Relaxed structures: Pm-3m TbZn(110) on I-42d CuInS2(101)

6 cells of TbZn(110) on 3 of CuInS2(101), with [001] along [11-1]; the film is strained by +0.2% and −4.5% in the plane and +1.9% along its normal. The learned potential PET-MAD placed the film on the substrate, for up to three pairs of terminations. DFT then relaxed up to 6 Å on each side of the interface, with the rest of the substrate held and the rest of the film rigid, and the same atoms of each slab alone.

The interface (30 Cu, 30 In, 60 S, 30 Tb and 30 Zn atoms), relaxed in r2SCAN+rVV10:
180
Lattice="-2.7485 6.1944 0 -13.7427 -6.1944 0 0 0 50.4" pbc="T T F"
S -12.278 -4.136 7.267
S -9.529 2.058 7.267
S -4.032 2.058 7.267
Cu -13.749 -5.532 7.904
Cu -11 0.662 7.904
Cu -5.503 0.662 7.904
Cu -13.433 -2.775 8.555
Cu -7.936 -2.775 8.555
Cu -5.187 3.42 8.555
S -12.501 -0.626 8.734
S -7.004 -0.626 8.734
S -1.507 -0.626 8.734
In -11.098 -4.754 9.315
In -8.35 1.441 9.315
In -2.853 1.441 9.315
S -15.016 -2.957 10.099
S -9.519 -2.957 10.099
S -6.77 3.237 10.099
In -10.993 -1.04 10.683
In -5.496 -1.04 10.683
In -2.747 5.154 10.683
S -12.349 -5.336 11.422
S -9.6 0.859 11.422
S -4.103 0.859 11.422
Cu -13.73 -3.565 11.905
Cu -8.233 -3.566 11.905
Cu -5.484 2.629 11.905
S -12.528 -1.709 12.517
S -7.031 -1.709 12.517
S -4.282 4.486 12.517
Cu -13.743 0.145 13.133
Cu -8.246 0.145 13.133
Cu -2.749 0.145 13.133
S -9.62 -4.267 13.605
S -6.871 1.927 13.605
S -1.374 1.927 13.605
In -10.994 -2.343 14.364
In -5.497 -2.343 14.364
In -2.749 3.852 14.364
S -14.957 -0.489 14.98
S -9.46 -0.489 14.98
S -3.963 -0.489 14.98
In -13.743 -4.83 15.596
In -10.994 1.364 15.596
In -5.497 1.364 15.596
S -12.368 -2.906 16.355
S -6.871 -2.906 16.355
S -4.123 3.289 16.355
Cu -13.743 -1.123 16.827
Cu -8.246 -1.123 16.827
Cu -2.748 -1.123 16.827
S -12.528 0.73 17.443
S -7.031 0.73 17.443
S -1.534 0.73 17.443
Cu -10.994 -3.611 18.059
Cu -8.246 2.584 18.059
Cu -2.749 2.584 18.059
S -15.117 -1.828 18.532
S -9.62 -1.828 18.532
S -4.123 -1.828 18.532
In -13.743 -6.098 19.29
In -10.994 0.097 19.29
In -5.497 0.096 19.29
S -12.209 -4.244 19.906
S -9.46 1.95 19.906
S -3.963 1.95 19.906
In -13.743 -2.391 20.522
In -8.246 -2.391 20.522
In -5.497 3.803 20.522
S -12.368 -0.467 21.281
S -6.871 -0.467 21.281
S -1.374 -0.467 21.281
Cu -10.994 -4.878 21.754
Cu -8.246 1.316 21.754
Cu -2.749 1.316 21.754
S -9.78 -3.025 22.369
S -7.031 3.17 22.369
S -1.534 3.17 22.369
Cu -10.994 -1.171 22.985
Cu -5.497 -1.171 22.985
Cu -2.749 5.023 22.985
S -15.117 0.611 23.458
S -9.62 0.611 23.458
S -4.123 0.611 23.458
In -13.743 -3.659 24.217
In -8.246 -3.659 24.217
In -5.497 2.536 24.217
S -12.209 -1.805 24.833
S -6.712 -1.805 24.833
S -3.963 4.389 24.833
In -13.743 0.048 25.448
In -8.246 0.048 25.448
In -2.749 0.048 25.448
S -9.597 -4.258 26.235
S -6.849 1.947 26.213
S -1.369 1.964 26.192
Cu -10.952 -2.457 26.665
Cu -5.436 -2.44 26.651
Cu -2.717 3.76 26.678
S -15.26 -0.569 27.289
S -9.779 -0.581 27.299
S -4.29 -0.564 27.309
Cu -13.747 -4.92 27.912
Cu -5.557 1.268 28.013
Cu -11.075 1.203 28.059
S -12.336 -3.173 28.346
S -9.595 2.969 28.296
S -4.078 2.995 28.34
In -8.098 -1.25 28.993
In -5.358 4.972 29.019
In -13.652 -1.234 29.083
S -1.313 0.781 29.732
S -6.792 0.652 29.854
S -12.227 0.62 29.983
In -11.581 -4.003 30.642
In -8.928 2.172 30.579
In -3.233 2.276 30.647
S -15.538 -1.565 30.705
S -6.804 3.881 30.746
S -9.683 -2.042 30.761
Tb -0.239 0.47 32.277
Tb -10.924 -0.37 32.407
Tb -5.999 1.741 32.364
Tb -8.888 -3.281 32.97
Tb -4.603 -1.303 33.048
Tb -14.883 -2.389 33.068
Zn -12.085 -3.307 33.205
Zn -3.123 1.391 33.191
Zn -8.932 1.861 33.2
Zn -7.675 -0.588 33.263
Zn -13.706 0.453 33.295
Zn -4.278 4.1 33.284
Zn -13.841 -4.148 35.248
Zn -4.991 0.676 35.241
Zn -10.761 1.097 35.202
Zn -9.548 -1.476 35.257
Zn -15.53 -0.429 35.281
Zn -6.109 3.275 35.283
Tb -12.564 -1.309 35.467
Tb -2.04 -0.217 35.456
Tb -6.587 -2.257 35.558
Tb -7.851 0.912 35.598
Tb -10.906 -4.246 35.671
Tb -3.149 2.967 35.677
Tb -13.39 -5.351 38.059
Tb -8.809 -3.286 38.059
Zn -11.787 -2.77 38.059
Tb -14.764 -2.254 38.059
Tb -4.228 -1.222 38.059
Zn -7.206 -0.706 38.059
Tb -10.183 -0.189 38.059
Zn -13.161 0.327 38.059
Zn -2.625 1.359 38.059
Tb -5.602 1.875 38.059
Zn -8.58 2.392 38.059
Zn -3.999 4.457 38.059
Tb -11.098 -4.32 40.593
Tb -6.518 -2.255 40.593
Tb -12.473 -1.223 40.593
Tb -1.937 -0.19 40.593
Tb -7.892 0.842 40.593
Tb -3.311 2.907 40.593
Zn -14.069 -3.8 40.655
Zn -9.488 -1.735 40.655
Zn -15.444 -0.703 40.655
Zn -4.907 0.33 40.655
Zn -10.863 1.362 40.655
Zn -6.282 3.427 40.655
Zn -11.784 -2.77 43.108
Zn -7.203 -0.706 43.108
Zn -13.158 0.327 43.108
Zn -2.622 1.359 43.108
Zn -8.578 2.392 43.108
Zn -3.997 4.457 43.108
Tb -13.385 -5.353 43.156
Tb -8.804 -3.288 43.156
Tb -14.759 -2.256 43.156
Tb -4.223 -1.224 43.156
Tb -10.178 -0.191 43.156
Tb -5.597 1.873 43.156

The strained slab of Pm-3m TbZn(110) alone (30 Tb and 30 Zn atoms), relaxed in r2SCAN+rVV10:
60
Lattice="-2.7485 6.1944 0 -13.7427 -6.1944 0 0 0 24" pbc="T T F"
Tb -13.366 -5.34 6.926
Tb -8.859 -3.309 6.918
Tb -14.79 -2.265 6.926
Tb -4.235 -1.225 6.937
Tb -10.165 -0.179 6.918
Tb -5.628 1.865 6.941
Zn -11.816 -2.718 7.022
Zn -7.212 -0.757 7.024
Zn -13.144 0.271 7.021
Zn -2.62 1.346 7.027
Zn -8.621 2.423 7.023
Zn -4.006 4.47 7.026
Zn -14.088 -3.806 9.402
Zn -9.508 -1.74 9.394
Zn -15.461 -0.709 9.403
Zn -4.924 0.319 9.413
Zn -10.88 1.354 9.395
Zn -6.303 3.424 9.413
Tb -11.11 -4.323 9.51
Tb -6.534 -2.261 9.52
Tb -12.483 -1.226 9.527
Tb -1.946 -0.192 9.507
Tb -7.904 0.838 9.504
Tb -3.324 2.904 9.501
Tb -13.403 -5.356 12.011
Tb -8.822 -3.291 12.011
Zn -11.8 -2.775 12.011
Tb -14.778 -2.259 12.011
Tb -4.242 -1.226 12.011
Zn -7.219 -0.71 12.011
Tb -10.197 -0.194 12.011
Zn -13.174 0.322 12.011
Zn -2.638 1.355 12.011
Tb -5.616 1.871 12.011
Zn -8.593 2.387 12.011
Zn -4.012 4.452 12.011
Tb -11.112 -4.325 14.545
Tb -6.531 -2.26 14.545
Tb -12.486 -1.228 14.545
Tb -1.95 -0.195 14.545
Tb -7.905 0.837 14.545
Tb -3.324 2.902 14.545
Zn -14.083 -3.805 14.607
Zn -9.502 -1.74 14.607
Zn -15.457 -0.707 14.607
Zn -4.921 0.325 14.607
Zn -10.876 1.357 14.607
Zn -6.295 3.422 14.607
Tb -13.398 -5.358 17.109
Tb -8.817 -3.293 17.109
Zn -11.797 -2.775 17.06
Tb -14.773 -2.261 17.109
Tb -4.236 -1.228 17.109
Zn -7.216 -0.71 17.06
Tb -10.192 -0.196 17.109
Zn -13.172 0.322 17.06
Zn -2.636 1.355 17.06
Tb -5.611 1.869 17.109
Zn -8.591 2.387 17.06
Zn -4.01 4.452 17.06

The interface (30 Cu, 30 In, 60 S, 30 Tb and 30 Zn atoms), relaxed in r2SCAN+rVV10:
180
Lattice="-2.7485 6.1944 0 -13.7427 -6.1944 0 0 0 50.4" pbc="T T F"
S -12.39 -0.529 7.388
S -6.893 -0.529 7.388
S -1.396 -0.528 7.388
S -14.881 -2.906 8.589
S -9.383 -2.906 8.589
S -6.635 3.288 8.589
In -13.353 1.217 8.673
In -7.856 1.217 8.673
In -2.358 1.217 8.673
In -10.977 -1.175 9.253
In -5.48 -1.175 9.253
In -2.731 5.019 9.253
S -12.477 -5.368 10.171
S -9.729 0.827 10.171
S -4.232 0.827 10.171
Cu -13.845 -3.522 10.528
Cu -8.348 -3.522 10.528
Cu -5.6 2.672 10.528
S -12.506 -1.733 11.172
S -7.009 -1.733 11.172
S -4.26 4.461 11.172
Cu -13.725 0.115 11.775
Cu -8.227 0.115 11.775
Cu -2.73 0.115 11.775
S -9.634 -4.272 12.284
S -6.885 1.922 12.284
S -1.388 1.922 12.284
In -10.994 -2.343 13.032
In -5.497 -2.343 13.032
In -2.749 3.852 13.032
S -14.957 -0.489 13.648
S -9.46 -0.489 13.648
S -3.963 -0.489 13.648
In -13.743 -4.83 14.264
In -10.994 1.364 14.264
In -5.497 1.364 14.264
S -12.368 -2.906 15.023
S -6.871 -2.906 15.023
S -4.123 3.289 15.023
Cu -13.743 -1.123 15.495
Cu -8.246 -1.123 15.495
Cu -2.748 -1.123 15.495
S -12.528 0.73 16.111
S -7.031 0.73 16.111
S -1.534 0.73 16.111
Cu -10.994 -3.611 16.727
Cu -8.246 2.584 16.727
Cu -2.749 2.584 16.727
S -15.117 -1.828 17.2
S -9.62 -1.828 17.2
S -4.123 -1.828 17.2
In -13.743 -6.098 17.959
In -10.994 0.097 17.959
In -5.497 0.096 17.959
S -12.209 -4.244 18.574
S -9.46 1.95 18.574
S -3.963 1.95 18.574
In -13.743 -2.391 19.19
In -8.246 -2.391 19.19
In -5.497 3.803 19.19
S -12.368 -0.467 19.949
S -6.871 -0.467 19.949
S -1.374 -0.467 19.949
Cu -10.994 -4.878 20.422
Cu -8.246 1.316 20.422
Cu -2.749 1.316 20.422
S -9.78 -3.025 21.038
S -7.031 3.17 21.038
S -1.534 3.17 21.038
Cu -10.994 -1.171 21.653
Cu -5.497 -1.171 21.653
Cu -2.749 5.023 21.653
S -15.117 0.611 22.126
S -9.62 0.611 22.126
S -4.123 0.611 22.126
In -13.743 -3.659 22.885
In -8.246 -3.659 22.885
In -5.497 2.536 22.885
S -12.209 -1.805 23.501
S -6.712 -1.805 23.501
S -3.963 4.389 23.501
In -13.743 0.048 24.116
In -8.246 0.048 24.116
In -2.749 0.048 24.116
S -9.62 -4.222 24.875
S -6.871 1.973 24.875
S -1.374 1.973 24.875
Cu -10.994 -2.439 25.348
Cu -5.497 -2.439 25.348
Cu -2.749 3.755 25.348
S -15.277 -0.586 25.964
S -9.78 -0.586 25.964
S -4.282 -0.586 25.964
Cu -13.691 -4.898 26.623
Cu -11.011 1.23 26.56
Cu -5.484 1.271 26.59
S -9.668 3.054 26.962
S -4.175 3.11 27.02
S -12.279 -3.17 27.167
In -13.737 -1.274 27.822
In -8.303 -1.265 27.823
In -2.707 -1.096 27.796
S -12.245 0.584 28.344
S -6.689 0.55 28.43
S -1.222 0.751 28.503
In -8.272 2.401 28.871
In -2.703 2.686 28.967
In -11.073 -3.839 29.344
S -15.408 -1.385 29.746
S -6.878 4.328 29.741
S -9.798 -1.323 29.78
Cu -6.019 -0.091 30.61
S -4.127 1.513 30.625
S -10.005 2.152 30.62
Cu -11.921 0.656 30.704
Cu -0.491 0.218 30.763
S -13.245 -3.725 30.902
Cu -6.184 2.479 31.119
Cu -9.388 -3.064 31.213
Cu -15.041 -2.143 31.944
Tb -8.81 0.092 31.903
Tb -3.176 -0.713 32.083
Tb -12.258 -1.721 32.441
Tb -11.575 -5.17 32.481
Tb -6.616 -2.469 32.68
Zn -5.979 0.378 33.026
Zn -0.883 1.737 32.954
Tb -3.775 2.697 32.974
Zn -11.482 1.261 33.078
Zn -2.995 5.47 33.051
Zn -9.671 -2.267 33.391
Zn -6.74 2.895 33.357
Zn -7.605 -0.681 34.96
Zn -8.625 1.899 34.962
Zn -11.713 -3.212 35.06
Tb -14.911 -2.279 35.058
Zn -4.397 4.575 35.15
Zn -2.768 0.985 35.235
Zn -13.365 0.364 35.264
Tb -4.598 -1.416 35.415
Tb -10.535 -0.418 35.396
Tb -13.609 -5.446 35.576
Tb -8.764 -3.479 35.633
Tb -5.757 1.636 35.648
Tb -11.329 -4.527 37.988
Zn -14.306 -4.011 37.988
Tb -6.748 -2.462 37.988
Zn -9.725 -1.946 37.988
Tb -12.703 -1.43 37.988
Zn -15.681 -0.914 37.988
Tb -2.167 -0.397 37.988
Zn -5.144 0.119 37.988
Tb -8.122 0.635 37.988
Zn -11.1 1.151 37.988
Tb -3.541 2.7 37.988
Zn -6.519 3.216 37.988
Tb -13.618 -5.561 40.522
Tb -9.037 -3.496 40.522
Tb -14.992 -2.463 40.522
Tb -4.456 -1.431 40.522
Tb -10.411 -0.399 40.522
Tb -5.831 1.666 40.522
Zn -12.008 -2.976 40.584
Zn -7.427 -0.911 40.584
Zn -13.382 0.122 40.584
Zn -2.846 1.154 40.584
Zn -8.801 2.186 40.584
Zn -4.22 4.251 40.584
Zn -14.304 -4.011 43.037
Zn -9.723 -1.946 43.037
Zn -15.678 -0.914 43.037
Zn -5.142 0.119 43.037
Zn -11.097 1.151 43.037
Zn -6.516 3.216 43.037
Tb -11.324 -4.529 43.086
Tb -6.743 -2.464 43.086
Tb -12.698 -1.432 43.086
Tb -2.162 -0.399 43.086
Tb -8.117 0.633 43.086
Tb -3.536 2.698 43.086
